Relaxed crystal structures

K2Cu(CO3)2 (Fdd2), relaxed in r2SCAN:
{"group": "Fdd2", "cell": {"a": 11.369, "b": 17.722, "c": 6.113}, "sites": [["K", "16b", 0.08, 0.2003, 0], ["Cu", "8a", 0, 0, 0.3069], ["C", "16b", 0.0816, 0.1268, 0.5097], ["O", "16b", 0.0616, 0.0892, 0.6798], ["O", "16b", 0.0815, 0.0957, 0.3166], ["O", "16b", 0.1, 0.1997, 0.5152]]}

MgFe(CO3)2 (R-3), relaxed in r2SCAN:
{"group": "R-3", "cell": {"a": 4.659, "c": 15.105}, "sites": [["Mg", "3a", 0, 0, 0], ["Fe", "3b", 0, 0, 0.5], ["C", "6c", 0, 0, 0.2512], ["O", "18f", 0.0055, 0.2786, 0.7487]]}

Li2Co(CO3)2 (Fdd2), relaxed in r2SCAN:
{"group": "Fdd2", "cell": {"a": 11.03, "b": 16.335, "c": 5.251}, "sites": [["Li", "16b", 0.0203, 0.1674, 0], ["Co", "8a", 0, 0, 0.5247], ["C", "16b", 0.0547, 0.3501, 0.9592], ["O", "16b", 0.0291, 0.4032, 0.7865], ["O", "16b", 0.0555, 0.3745, 0.1912], ["O", "16b", 0.0789, 0.276, 0.8934]]}

Li2Ni(CO3)2 (P21/c), relaxed in r2SCAN:
{"group": "P2_1/c", "cell": {"a": 5.1, "b": 7.763, "c": 6.046, "beta": 114.98}, "sites": [["Li", "4e", 0.3743, 0.0575, 0.6852], ["Ni", "2a", 0, 0, 0], ["C", "4e", 0.1515, 0.7364, 0.8762], ["O", "4e", 0.0931, 0.2471, 0.6116], ["O", "4e", 0.2522, 0.5906, 0.8466], ["O", "4e", 0.2966, 0.6229, 0.4041]]}

Na2Cu(CO3)2 (P21/c), relaxed in r2SCAN:
{"group": "P2_1/c", "cell": {"a": 5.635, "b": 8.073, "c": 6.152, "beta": 115.19}, "sites": [["Na", "4e", 0.3633, 0.0922, 0.6841], ["Cu", "2a", 0, 0, 0], ["C", "4e", 0.1932, 0.732, 0.8697], ["O", "4e", 0.0215, 0.2227, 0.1192], ["O", "4e", 0.2142, 0.5752, 0.8265], ["O", "4e", 0.3775, 0.6681, 0.4033]]}

Li2Fe(CO3)2 (P21/c), relaxed in r2SCAN:
{"group": "P2_1/c", "cell": {"a": 5.174, "b": 7.472, "c": 7.875, "beta": 111.86}, "sites": [["Li", "4e", 0.4353, 0.1399, 0.8472], ["Fe", "2a", 0, 0, 0], ["C", "4e", 0.1302, 0.7147, 0.2865], ["O", "4e", 0.1151, 0.2809, 0.7115], ["O", "4e", 0.2174, 0.6748, 0.6954], ["O", "4e", 0.2986, 0.5931, 0.3843]]}

Li2Fe(CO3)2 (P21/c), relaxed in HSE06:
{"group": "P2_1/c", "cell": {"a": 5.185, "b": 7.462, "c": 7.925, "beta": 112.02}, "sites": [["Li", "4e", 0.4351, 0.1407, 0.8452], ["Fe", "2a", 0, 0, 0], ["C", "4e", 0.1305, 0.7134, 0.2863], ["O", "4e", 0.1138, 0.2815, 0.7126], ["O", "4e", 0.2171, 0.6781, 0.6951], ["O", "4e", 0.2974, 0.5927, 0.3852]]}

LiMn(CO3)2 (P-1), relaxed in r2SCAN:
{"group": "P-1", "cell": {"a": 4.523, "b": 4.64, "c": 5.6, "alpha": 68.14, "beta": 66.43, "gamma": 62.05}, "sites": [["Li", "1a", 0, 0, 0], ["Mn", "1h", 0.5, 0.5, 0.5], ["C", "2i", 0.2305, 0.2532, 0.2645], ["O", "2i", 0.0521, 0.4793, 0.7286], ["O", "2i", 0.2437, 0.9839, 0.2482], ["O", "2i", 0.4939, 0.7285, 0.732]]}

LiMn(CO3)2 (P-1), relaxed in HSE06:
{"group": "P-1", "cell": {"a": 4.516, "b": 4.654, "c": 5.63, "alpha": 68.91, "beta": 67.23, "gamma": 62.25}, "sites": [["Li", "1a", 0, 0, 0], ["Mn", "1h", 0.5, 0.5, 0.5], ["C", "2i", 0.2271, 0.2515, 0.2677], ["O", "2i", 0.0558, 0.4857, 0.7244], ["O", "2i", 0.243, 0.984, 0.2493], ["O", "2i", 0.5004, 0.727, 0.7279]]}

Ca3MgFe2(CO3)6 (P-3), relaxed in r2SCAN:
{"group": "P-3", "cell": {"a": 4.827, "c": 16.063}, "sites": [["Ca", "1a", 0, 0, 0], ["Ca", "2d", "1/3", "2/3", 0.3357], ["Mg", "1b", 0, 0, 0.5], ["Fe", "2d", "1/3", "2/3", 0.8323], ["C", "2c", 0, 0, 0.2451], ["C", "2d", "1/3", "2/3", 0.0901], ["C", "2d", "1/3", "2/3", 0.5753], ["O", "6g", 0.0245, 0.2778, 0.7539], ["O", "6g", 0.0549, 0.4143, 0.0891], ["O", "6g", 0.087, 0.7028, 0.5763]]}

Ca3Mg2Fe(CO3)6 (P-1), relaxed in r2SCAN:
{"group": "P-1", "cell": {"a": 4.816, "b": 6.013, "c": 12.37, "alpha": 100.48, "beta": 89.55, "gamma": 113.72}, "sites": [["Ca", "1a", 0, 0, 0], ["Ca", "2i", 0.3438, 0.6653, 0.6692], ["Mg", "2i", 0.3316, 0.6687, 0.1661], ["Fe", "1b", 0, 0, 0.5], ["C", "2i", 0.0127, 0.015, 0.7491], ["C", "2i", 0.3236, 0.6465, 0.9192], ["C", "2i", 0.3377, 0.6875, 0.4137], ["O", "2i", 0.0692, 0.9102, 0.6567], ["O", "2i", 0.0734, 0.6934, 0.4235], ["O", "2i", 0.1258, 0.5661, 0.8366], ["O", "2i", 0.2108, 0.0985, 0.8319], ["O", "2i", 0.2463, 0.9719, 0.2398], ["O", "2i", 0.2649, 0.7441, 0.013], ["O", "2i", 0.4047, 0.5987, 0.3199], ["O", "2i", 0.4153, 0.3621, 0.0932], ["O", "2i", 0.4735, 0.2377, 0.5014]]}
